Relaxed structures from a DFT study of these cases:
- an O vacancy with added H near the interface of amorphous Al2O3 on amorphous InGaZnO4
- an O vacancy near the interface of amorphous Al2O3 on amorphous InGaZnO4

They can include metastable forms and reference structures, such as a clean host or a free molecule. Learned potentials proposed many of the starting structures, and made any amorphous part.

A periodic cell (Al52Ga20HIn20O157Zn20, charge +3), relaxed in r2SCAN:
270
Lattice="11 0 0 0 11 0 0 0 25.6374" pbc="T T T"
Ga 8.305 3.708 0.274
O 7.534 9.474 0.257
O 0.273 9.916 0.271
In 2.575 3.921 0.46
Zn 3.548 0.487 0.633
Zn 6.923 0.254 0.67
O 5.687 7.19 0.688
Ga 5.716 5.298 1.044
In 9.386 9.097 1.022
O 8.99 5.253 1.135
In 10.927 6.13 1.097
In 3.557 7.43 1.074
O 1.386 7.688 1.15
O 5.849 3.193 1.211
O 3.859 5.309 1.386
O 9.07 2.594 1.585
Zn 10.958 2.897 1.614
O 3.166 2.164 1.673
O 3.303 9.836 1.662
O 0.451 0.984 1.78
Zn 1.433 9.591 1.848
O 0.92 4.46 2.188
O 5.812 0.265 2.418
O 9.636 7.527 2.505
O 8.781 10.576 2.501
Ga 5.686 2.094 2.605
O 6.421 5.551 2.837
Zn 8.442 5.841 2.93
Ga 10.347 0.321 3.075
O 4.303 7.614 3.097
Ga 2.79 2.076 3.412
Zn 8.746 2.892 3.414
In 4.349 9.759 3.426
O 0.394 9.742 3.521
Zn 4.915 4.731 3.815
O 1.06 6.756 3.782
O 7.088 2.112 3.883
Ga 1.306 4.917 3.934
Ga 10.686 7.974 3.944
O 4.532 2.701 4.022
In 7.338 10.916 4.152
O 3.006 0.399 4.311
O 9.433 4.442 4.318
Zn 2.901 7.102 4.336
In 6.05 7.253 4.33
O 1.59 2.97 4.423
O 10.027 1.466 4.484
O 3.16 5.145 4.529
O 6.044 9.325 4.496
O 8.005 6.916 4.939
H 3.56 0.561 5.095
O 3.037 8.856 5.125
Zn 1.481 9.915 5.131
Zn 10.761 3.167 5.409
O 6.297 4.389 5.373
Ga 5.907 2.602 5.468
O 8.688 10.134 5.558
O 10.662 8.177 5.754
O 6.199 0.885 5.924
O 0.812 4.884 5.899
In 8.319 5.066 5.964
O 4.962 6.737 6.112
In 2.661 3.857 6.197
In 9.833 0.559 6.51
In 8.673 8.275 6.608
Zn 0.295 6.55 6.719
O 0.816 10.663 6.78
In 3.923 8.298 6.974
O 9.864 2.615 7.07
O 4.502 3.378 7.068
O 1.76 2.412 7.333
Zn 5.643 5.222 7.266
O 9.413 6.316 7.375
O 4.049 10.4 7.403
Zn 2.469 0.652 7.496
O 1.737 7.658 7.597
O 6.937 8.73 7.696
In 6.359 10.779 7.67
O 7.467 4.363 7.754
Ga 0.747 9.212 7.976
O 8.436 0.413 8.116
In 8.11 2.523 8.565
O 10.022 8.995 8.603
O 6.125 1.745 8.735
Ga 4.452 2.458 8.702
In 0.274 2.99 8.791
Zn 8.622 5.442 9.018
O 5.683 5.989 9.082
O 4.183 8.27 9.076
O 3.372 1.028 9.299
O 0.038 0.993 9.408
O 1.902 9.691 9.388
Ga 3.906 10.108 9.42
Zn 2.188 7.552 9.589
In 6.297 8.021 9.596
O 9.465 3.768 9.655
O 5.793 10.26 9.778
O 1.652 3.971 9.952
In 9.397 10.917 9.995
O 4.367 3.507 10.207
O 8.221 7.01 10.168
Ga 9.896 7.872 10.156
Zn 1.605 0.356 10.31
O 0.398 6.884 10.321
Ga 4.653 5.316 10.432
Zn 6.263 1.024 10.639
O 8.14 1.486 10.588
O 3.165 6.452 10.795
Ga 2.777 3.046 11.163
O 9.729 9.346 11.295
In 1.147 5.359 11.62
O 2.131 1.446 11.714
O 3.402 9.46 11.739
In 9.192 2.839 11.81
O 5.455 5.948 11.992
Zn 7.546 6.308 12.039
Ga 4.243 7.555 11.97
O 5.897 8.495 11.986
O 5.238 1.226 12.208
O 10.977 3.682 12.279
O 8.135 4.558 12.386
O 2.87 4.298 12.46
Zn 4.987 10.339 12.525
O 10.124 1.038 12.746
Ga 0.923 1.293 13.087
Ga 9.811 8.984 13.134
O 8.317 7.786 13.201
Ga 2.303 9.161 13.301
O 0.562 8.313 13.379
Zn 4.334 4.888 13.481
O 3.264 7.436 13.477
O 0.575 5.659 13.636
Ga 5.947 2.049 13.67
O 7.808 2.199 13.716
Ga 6.714 8.462 13.798
O 1.567 10.782 13.897
O 5.885 3.854 13.965
Al 0.072 4.038 14.097
Al 7.752 4.095 14.055
O 6.268 10.225 14.077
O 1.011 2.557 14.343
Al 0.653 7.038 14.644
O 9.502 9.958 14.634
In 9.307 1.082 14.808
O 9.43 3.824 14.836
O 7.468 5.63 15.012
O 3.18 9.299 15.068
O 5.743 7.652 15.227
O 4.142 5.748 15.31
Al 3.67 7.567 15.321
O 5.322 1.486 15.353
O 10.222 7.28 15.617
O 1.999 6.833 15.715
Al 2.001 10.479 15.651
Al 6.184 10.969 15.688
O 3.087 3.46 15.813
Al 5.838 5.75 15.834
Al 8.656 6.527 16.041
Al 1.426 2.566 16.088
O 0.672 4.315 16.053
Al 2.455 5.104 16.078
Al 9.854 9.011 16.136
O 7.824 0.351 16.227
O 2.278 1.048 16.299
O 0.523 9.69 16.346
Al 4.605 2.802 16.4
O 8.19 8.276 16.351
O 10.542 1.906 16.462
Al 9.811 3.6 16.669
O 5.76 4.143 16.742
O 5.545 9.785 16.808
Al 6.531 8.258 16.95
O 8.076 2.84 17.241
O 8.927 5.176 17.184
O 3.965 7.7 17.29
O 6.65 6.428 17.372
Al 7.28 4.356 17.622
O 2.756 10.205 17.681
Al 7.901 1.187 17.785
O 2.522 5.254 17.847
O 4.314 1.982 17.92
Al 4.207 9.341 17.861
Al 2.656 1.097 18.137
O 1.549 2.618 18.052
Al 1.016 9.619 18.059
Al 2.744 6.912 18.343
O 10.327 3.545 18.492
O 10.174 9.123 18.473
Al 10.893 1.817 18.637
Al 1.166 4.34 18.643
O 1.385 7.992 18.576
O 6.489 0.568 18.657
O 6.751 8.533 18.729
O 0.882 0.23 18.822
O 9.331 0.839 18.751
O 0.129 5.78 18.892
Al 9.465 5.08 19.206
Al 7.212 6.817 19.156
O 7.467 4.778 19.332
O 8.952 6.87 19.326
Al 10.702 7.471 19.262
Al 5.126 1.557 19.467
O 4.561 9.38 19.648
Al 9.483 10.313 19.626
Al 6.391 10.007 19.795
O 3.358 0.931 19.881
O 3.47 6.766 19.952
O 1.892 4.265 20.345
O 0.452 1.933 20.442
O 5.966 6.428 20.376
O 5.987 2.844 20.461
O 8.006 10.195 20.51
Al 0.974 0.216 20.707
Al 6.166 4.661 20.789
Al 4.85 7.798 20.75
O 5.584 0.392 20.897
O 9.771 4.739 20.937
O 2.09 9.792 20.866
Al 3.77 10.521 20.94
O 0.109 7.511 20.999
Al 2.958 5.5 21.065
O 10.457 10.356 21.059
Al 1.306 3.016 21.466
O 6.195 8.821 21.494
O 4.388 4.609 21.666
Al 6.602 1.699 21.802
Al 0.055 5.809 21.797
Al 1.676 8.188 21.762
O 3.613 8.229 22.027
Al 7.609 9.637 22.133
O 8.272 2.354 22.242
O 1.817 6.292 22.16
O 7.2 4.86 22.315
Al 8.889 4.19 22.38
O 0.982 0.486 22.537
O 2.692 2.468 22.51
O 0.421 3.967 22.629
O 3.876 10.948 22.765
Al 4.149 3.376 22.911
Al 10.616 10.239 22.851
O 7.04 0.133 23.041
O 9.068 9.083 22.998
O 5.613 2.394 23.142
O 9.805 5.938 23.108
Al 2.463 0.857 23.294
O 0.779 8.871 23.283
Al 4.146 7.92 23.648
Al 6.591 5.758 23.715
O 5.039 6.455 23.7
Al 5.37 10.842 23.724
Al 8.661 1.66 23.843
Al 9.281 7.463 23.752
O 9.997 0.522 24.21
O 9.316 3.522 24.221
O 7.595 7.155 24.231
Al 0.098 3.925 24.315
O 5.355 9.142 24.264
O 4.067 3.469 24.697
O 2.835 8.057 24.803
O 2.142 0.53 24.965
Al 5.712 2.634 25.027
Al 1.048 8.403 25.004
O 6.694 4.593 25.117
O 5.203 0.797 25.249
O 7.493 1.947 25.185
O 1.011 5.136 25.209
O 10.269 7.668 25.232
Al 6.535 8.21 25.199
O 0.614 2.586 25.367
Al 0.438 0.743 25.496

A periodic cell (Al52Ga20HIn20O157Zn20, charge +3), relaxed in r2SCAN:
270
Lattice="11 0 0 0 11 0 0 0 25.6374" pbc="T T T"
Ga 8.307 3.696 0.309
O 7.58 9.477 0.265
O 0.312 9.907 0.301
In 2.584 3.892 0.458
Zn 6.927 0.256 0.609
Zn 3.581 0.454 0.66
O 5.696 7.203 0.672
Ga 5.814 5.33 0.993
In 9.427 9.07 1.05
In 10.94 6.125 1.132
In 3.585 7.466 1.111
O 5.938 3.179 1.185
O 8.996 5.239 1.183
O 1.408 7.676 1.168
O 3.931 5.263 1.42
O 3.198 2.17 1.625
O 9.076 2.553 1.588
Zn 10.96 2.897 1.626
O 3.396 9.744 1.616
O 0.482 0.995 1.785
Zn 1.511 9.587 1.874
O 0.942 4.45 2.182
O 5.887 0.265 2.357
O 9.707 7.532 2.541
Ga 5.757 2.085 2.589
O 8.892 10.491 2.581
O 6.415 5.502 2.811
Zn 8.487 5.822 3.015
Ga 10.452 0.285 3.106
O 4.264 7.546 3.145
Zn 4.571 4.773 3.31
Ga 2.824 1.95 3.376
Zn 8.741 2.843 3.422
In 4.327 9.742 3.5
O 0.51 9.751 3.569
O 1.069 6.732 3.821
O 7.116 2.028 3.938
O 4.56 2.792 3.9
Ga 1.282 4.885 3.942
Ga 10.791 8.022 3.966
In 7.362 10.822 4.042
O 3.065 0.335 4.133
O 9.5 4.371 4.282
In 6.059 7.106 4.324
O 1.615 2.889 4.38
Zn 2.881 7.1 4.437
O 6.121 9.209 4.355
O 10.039 1.377 4.526
O 3.117 5.122 4.518
O 8.047 6.788 4.928
Zn 1.764 10.306 5.104
O 3.03 8.857 5.203
Ga 5.817 2.699 5.376
Zn 10.802 3.087 5.365
O 6.455 4.381 5.418
O 10.65 8.166 5.788
O 5.973 0.908 5.866
O 0.819 4.797 5.868
O 8.361 10.229 5.85
In 8.416 4.891 6.011
In 2.677 3.741 6.122
O 4.942 6.66 6.081
H 5.141 0.447 6.163
In 9.824 0.577 6.557
In 8.711 8.093 6.6
Zn 0.358 6.457 6.696
O 0.745 10.663 6.714
O 4.542 3.285 6.944
O 9.763 2.707 7.014
In 3.985 8.228 6.969
Zn 5.687 5.201 7.215
O 4.702 10.232 7.184
O 1.74 2.506 7.444
O 9.511 6.142 7.359
O 1.785 7.563 7.55
In 6.858 10.577 7.553
O 7.009 8.463 7.684
Ga 0.655 9.06 7.72
O 7.432 4.386 7.874
Zn 1.712 0.702 8.177
O 8.653 0.453 8.304
O 9.974 8.8 8.418
Ga 4.514 2.369 8.573
In 8.099 2.539 8.61
O 6.172 1.623 8.672
In 0.228 3.196 8.754
Zn 8.608 5.483 9.028
O 5.523 6.014 9.031
Ga 4.367 10.252 9.005
O 4.143 8.416 9.105
O 3.483 0.874 9.157
O 1.696 9.721 9.196
O 0.214 1.175 9.385
Zn 2.159 7.712 9.581
In 6.288 7.948 9.579
O 9.46 3.836 9.692
O 6.098 10.163 9.743
O 4.286 3.462 10.048
O 1.606 4.12 9.96
Ga 9.874 7.931 10.064
O 8.204 7.013 10.193
In 9.706 0.23 10.38
Ga 4.544 5.279 10.381
O 0.388 6.978 10.368
Zn 6.349 0.939 10.607
O 8.136 1.625 10.632
Zn 2.193 10.815 10.697
O 3.122 6.518 10.768
Ga 2.703 3.067 11.049
O 9.718 9.362 11.255
O 2.153 1.444 11.631
In 1.159 5.445 11.625
In 9.199 2.998 11.78
O 3.212 9.568 11.832
O 5.423 5.907 11.934
Zn 7.505 6.34 12.026
Ga 4.209 7.455 12.007
O 5.743 8.515 12.081
O 5.299 1.177 12.174
O 0.01 3.714 12.295
O 10.17 1.014 12.448
O 2.923 4.306 12.359
O 8.135 4.631 12.442
Zn 4.917 10.333 12.549
Ga 0.926 1.303 12.992
Ga 9.764 8.96 13.076
O 8.243 7.824 13.185
O 0.497 8.292 13.421
Ga 2.215 9.137 13.374
Zn 4.338 4.793 13.485
O 3.209 7.441 13.495
Ga 5.997 1.993 13.65
O 7.865 2.193 13.717
O 0.634 5.648 13.666
Ga 6.651 8.487 13.825
O 5.905 3.801 13.949
O 1.485 10.799 13.907
Al 0.071 4.043 14.108
Al 7.744 4.111 14.082
O 6.236 10.252 14.113
O 0.906 2.487 14.334
O 9.486 10.003 14.552
Al 0.618 7.019 14.683
In 9.309 1.099 14.827
O 9.421 3.854 14.847
O 7.428 5.641 15.028
O 3.103 9.293 15.099
O 4.121 5.737 15.289
Al 3.636 7.564 15.337
O 5.696 7.664 15.253
O 5.341 1.5 15.355
O 10.165 7.284 15.616
O 1.972 6.829 15.75
Al 1.936 10.494 15.665
Al 6.177 10.982 15.726
O 3.07 3.446 15.775
Al 5.807 5.773 15.855
O 0.668 4.299 16.027
Al 9.804 9.037 16.049
Al 1.399 2.553 16.077
Al 2.442 5.091 16.071
Al 8.597 6.543 16.079
O 7.835 0.335 16.246
O 2.264 1.052 16.301
O 8.151 8.323 16.322
Al 4.593 2.804 16.393
O 0.445 9.719 16.362
O 10.515 1.907 16.459
Al 9.793 3.605 16.677
O 5.734 4.162 16.754
O 5.507 9.798 16.827
Al 6.504 8.284 16.966
O 8.058 2.837 17.231
O 8.913 5.176 17.189
O 3.953 7.693 17.294
O 6.671 6.451 17.367
Al 7.267 4.351 17.627
O 2.71 10.201 17.68
Al 7.902 1.188 17.8
O 2.517 5.237 17.841
O 4.3 1.984 17.915
Al 4.163 9.341 17.87
O 1.53 2.621 18.049
Al 2.637 1.097 18.143
Al 0.966 9.62 18.081
Al 2.723 6.902 18.341
O 10.314 3.546 18.492
O 1.372 7.988 18.563
O 10.18 9.13 18.562
O 6.481 0.571 18.65
Al 10.887 1.827 18.677
Al 1.165 4.338 18.661
O 6.752 8.542 18.735
O 0.87 0.241 18.839
O 9.325 0.856 18.778
O 0.128 5.78 18.896
Al 9.461 5.082 19.214
Al 7.211 6.827 19.167
O 7.463 4.778 19.331
O 8.95 6.867 19.331
Al 10.7 7.474 19.284
Al 5.12 1.558 19.466
O 4.546 9.376 19.646
Al 9.479 10.334 19.667
Al 6.38 10.008 19.805
O 3.345 0.932 19.878
O 3.457 6.765 19.947
O 1.896 4.262 20.353
O 5.956 6.425 20.367
O 0.457 1.945 20.461
O 6 2.835 20.457
O 7.993 10.211 20.522
Al 0.975 0.222 20.729
Al 6.166 4.654 20.787
Al 4.842 7.795 20.751
O 5.569 0.39 20.887
O 9.782 4.738 20.94
O 2.082 9.789 20.87
Al 3.762 10.523 20.94
O 0.115 7.507 21.017
Al 2.961 5.501 21.069
O 10.449 10.389 21.098
Al 1.318 3.019 21.488
O 6.196 8.814 21.481
O 4.395 4.606 21.651
Al 6.615 1.685 21.81
Al 0.062 5.806 21.812
Al 1.68 8.189 21.783
O 3.614 8.222 22.036
Al 7.608 9.63 22.14
O 1.825 6.287 22.17
O 8.291 2.352 22.25
O 7.215 4.864 22.298
Al 8.901 4.193 22.385
O 2.706 2.48 22.529
O 1.001 0.497 22.551
O 0.425 3.973 22.642
O 3.872 10.944 22.758
Al 4.166 3.392 22.917
Al 10.627 10.248 22.881
O 7.015 0.118 23.02
O 9.074 9.087 23.006
O 5.627 2.408 23.132
O 9.803 5.939 23.111
Al 2.48 0.865 23.313
O 0.789 8.874 23.303
Al 6.617 5.771 23.694
O 5.053 6.434 23.674
Al 4.157 7.897 23.656
Al 5.363 10.825 23.712
Al 9.298 7.47 23.762
Al 8.721 1.699 23.857
O 10.023 0.523 24.229
O 9.335 3.525 24.237
O 7.605 7.171 24.226
Al 0.115 3.93 24.333
O 5.366 9.131 24.261
O 4.101 3.497 24.699
O 2.848 8.015 24.808
O 2.169 0.524 24.98
Al 5.728 2.621 25.014
Al 1.071 8.389 25.027
O 6.742 4.614 25.093
O 5.205 0.795 25.22
O 7.513 1.939 25.16
O 1.03 5.137 25.224
O 10.288 7.658 25.241
Al 6.563 8.232 25.205
O 0.631 2.582 25.371
Al 0.471 0.736 25.521

A periodic cell (Al52Ga20HIn20O157Zn20, charge +1), relaxed in r2SCAN:
270
Lattice="11 0 0 0 11 0 0 0 25.6374" pbc="T T T"
O 7.575 9.449 0.232
O 0.279 9.871 0.22
Ga 8.307 3.717 0.28
In 2.582 3.922 0.431
Zn 6.929 0.234 0.595
Zn 3.554 0.471 0.611
O 5.72 7.152 0.687
In 9.422 9.034 1.022
Ga 5.715 5.253 1.089
O 8.956 5.266 1.15
In 10.932 6.093 1.118
In 3.569 7.433 1.081
O 1.384 7.671 1.126
O 5.882 3.163 1.172
O 3.856 5.324 1.286
O 3.061 2.133 1.543
O 9.152 2.588 1.506
Zn 0.062 2.853 1.591
O 3.356 9.79 1.605
O 0.45 0.927 1.705
Zn 1.477 9.592 1.802
O 0.958 4.463 2.132
O 5.896 0.23 2.336
O 9.7 7.493 2.518
O 8.876 10.477 2.51
Ga 5.756 2.057 2.583
O 6.414 5.469 2.885
Zn 8.475 5.819 3.004
Ga 10.432 0.268 3.064
O 4.28 7.609 3.094
Ga 2.842 1.986 3.327
Zn 8.925 2.871 3.355
O 0.488 9.72 3.5
In 4.284 9.77 3.47
O 7.25 2.033 3.758
O 4.546 2.643 3.824
O 1.142 6.683 3.753
Ga 1.447 4.842 3.907
Ga 10.835 7.952 3.912
Zn 5 4.545 3.989
In 7.373 10.794 4.006
O 1.533 2.906 4.223
O 3.059 0.383 4.274
O 9.425 4.467 4.319
In 6.015 7.198 4.284
O 10.073 1.458 4.4
Zn 2.959 7.016 4.394
O 6.05 9.27 4.414
O 3.238 5.059 4.547
O 7.939 6.832 4.971
O 2.974 8.826 5.107
Zn 1.637 10.222 5.103
Zn 10.751 3.282 5.394
Ga 6.715 2.51 5.507
O 6.177 4.253 5.563
O 10.602 8.062 5.696
O 8.445 10.253 5.744
O 5.984 0.865 5.779
O 0.99 4.813 5.894
Zn 3.982 1.009 6.048
In 8.266 4.985 6.05
In 2.71 3.409 6.099
O 4.982 6.797 6.132
O 8.368 2.653 6.365
In 9.813 0.749 6.456
In 8.704 8.219 6.552
O 0.615 10.624 6.631
Zn 0.377 6.487 6.669
In 3.838 8.306 6.94
O 0.038 2.415 7.089
O 4.311 10.411 7.19
Zn 5.591 5.49 7.447
O 9.492 6.253 7.366
In 6.596 10.725 7.467
O 1.721 7.705 7.605
O 7.085 8.694 7.777
O 3.842 4.275 7.931
O 7.314 4.649 7.943
Ga 0.768 9.323 7.882
O 8.502 0.557 8.148
O 6.019 1.883 8.519
In 7.963 2.67 8.508
H 3.142 4.559 8.57
O 10.086 9.076 8.67
Ga 4.383 2.62 8.77
In 0.267 3.048 9.024
Zn 8.613 5.598 9.045
O 4.163 8.443 9.025
Ga 3.934 10.351 9.044
O 3.395 1.165 9.318
O 5.71 6.205 9.313
O 1.961 9.817 9.275
O 9.396 3.812 9.581
Zn 2.268 7.752 9.615
O 5.816 10.393 9.629
In 6.275 8.205 9.669
O 10.986 1.185 9.876
O 1.882 3.943 9.903
In 9.372 10.952 9.968
Zn 1.703 0.442 10.243
Ga 9.98 7.951 10.183
O 8.307 7.097 10.257
O 4.57 3.507 10.438
O 0.503 6.985 10.39
Zn 6.164 1.105 10.53
O 8.043 1.528 10.572
Ga 4.749 5.354 10.584
O 3.203 6.5 10.803
Ga 2.923 3.013 11.268
O 9.751 9.421 11.341
In 1.294 5.454 11.615
In 9.165 2.837 11.727
O 2.199 1.444 11.79
O 5.85 8.594 11.947
O 3.311 9.424 11.88
Zn 7.59 6.323 12.027
Ga 4.201 7.621 12.023
O 10.974 3.768 12.075
O 5.221 1.257 12.192
O 5.471 6.038 12.159
O 8.138 4.552 12.387
O 2.888 4.329 12.505
Zn 4.893 10.399 12.49
O 10.12 1.182 12.836
Ga 0.942 1.308 13.115
Ga 9.78 8.979 13.14
O 8.274 7.805 13.22
O 0.516 8.274 13.434
Ga 2.227 9.139 13.368
Zn 4.335 4.963 13.536
O 3.227 7.366 13.531
Ga 5.927 2.064 13.661
O 0.609 5.62 13.659
O 7.779 2.219 13.767
Ga 6.659 8.49 13.764
Al 10.993 4.014 13.86
O 5.866 3.866 13.981
O 1.481 10.779 13.954
Al 7.744 4.094 14.054
O 6.209 10.243 14.066
O 1.024 2.673 14.314
O 9.485 9.959 14.634
Al 0.628 6.989 14.684
In 9.277 1.084 14.819
O 9.474 3.879 14.801
O 7.459 5.617 15.021
O 3.117 9.275 15.1
O 5.725 7.657 15.216
O 5.298 1.491 15.349
Al 3.642 7.552 15.348
O 4.133 5.745 15.384
O 10.192 7.254 15.639
Al 1.958 10.474 15.689
Al 6.154 10.973 15.677
O 3.072 3.454 15.83
Al 5.839 5.737 15.848
O 1.97 6.805 15.764
Al 1.396 2.573 16.088
Al 2.462 5.093 16.133
Al 8.62 6.519 16.069
Al 9.829 8.999 16.119
O 7.8 0.318 16.222
O 2.257 1.055 16.29
O 10.54 1.906 16.401
Al 4.592 2.796 16.405
O 0.695 4.301 16.355
O 8.174 8.28 16.358
O 0.483 9.68 16.375
Al 9.854 3.609 16.654
O 5.756 4.127 16.759
O 5.514 9.79 16.799
Al 6.508 8.266 16.936
O 8.077 2.799 17.196
O 8.907 5.146 17.181
O 3.958 7.707 17.298
O 6.651 6.438 17.356
Al 7.289 4.297 17.616
O 2.724 10.201 17.673
Al 7.895 1.16 17.774
O 4.302 1.963 17.919
O 2.59 5.247 17.892
Al 4.185 9.348 17.861
Al 2.638 1.088 18.14
O 1.529 2.566 18.092
Al 0.985 9.597 18.084
Al 2.749 6.912 18.357
O 10.278 3.5 18.507
Al 1.125 4.339 18.511
O 10.162 9.093 18.502
O 6.482 0.549 18.645
O 1.377 7.972 18.576
O 9.325 0.813 18.74
Al 10.884 1.806 18.695
O 6.74 8.528 18.715
O 0.854 0.202 18.845
O 0.091 5.767 18.829
Al 7.195 6.806 19.138
Al 9.448 5.052 19.2
O 7.455 4.745 19.316
O 8.93 6.845 19.327
Al 10.685 7.44 19.256
Al 5.119 1.53 19.464
O 4.548 9.362 19.638
Al 9.475 10.295 19.634
Al 6.38 9.987 19.793
O 3.347 0.9 19.874
O 3.46 6.773 19.966
O 1.839 4.271 20.295
O 5.951 6.402 20.348
O 5.994 2.811 20.442
O 0.425 1.899 20.474
O 7.994 10.184 20.505
Al 0.962 0.182 20.722
Al 6.153 4.632 20.772
Al 4.845 7.773 20.756
O 2.075 9.756 20.843
O 5.573 0.365 20.878
O 9.767 4.713 20.923
Al 3.756 10.486 20.936
Al 2.937 5.467 21.026
O 0.114 7.464 20.982
O 10.442 10.328 21.067
Al 1.304 3.02 21.431
O 6.199 8.79 21.467
O 4.37 4.569 21.609
Al 6.607 1.663 21.798
Al 0.064 5.77 21.792
Al 1.677 8.155 21.757
O 3.617 8.241 22.026
O 1.831 6.27 22.15
Al 7.602 9.61 22.128
O 8.275 2.332 22.227
O 7.186 4.845 22.292
Al 8.876 4.189 22.369
O 0.99 0.434 22.534
O 2.686 2.446 22.468
O 0.437 3.97 22.607
O 3.872 10.93 22.744
Al 4.147 3.353 22.881
Al 10.61 10.203 22.859
O 7.006 0.093 23.007
O 9.06 9.051 22.985
O 5.619 2.39 23.107
O 9.784 5.916 23.073
Al 2.464 0.844 23.28
O 0.769 8.822 23.265
O 5.029 6.418 23.628
Al 4.148 7.887 23.643
Al 6.581 5.733 23.709
Al 9.274 7.433 23.744
Al 5.357 10.802 23.711
Al 8.705 1.69 23.84
O 9.995 0.497 24.177
O 9.319 3.519 24.19
O 7.584 7.134 24.206
Al 0.105 3.901 24.295
O 5.364 9.105 24.259
O 4.069 3.452 24.653
O 2.837 8.019 24.783
O 2.147 0.471 24.932
Al 5.721 2.629 25
Al 1.051 8.354 24.994
O 7.505 1.927 25.149
O 6.698 4.572 25.094
O 5.204 0.785 25.203
O 0.992 5.123 25.176
O 10.267 7.619 25.212
Al 6.554 8.188 25.211
O 0.617 2.54 25.294
Al 0.447 0.704 25.464
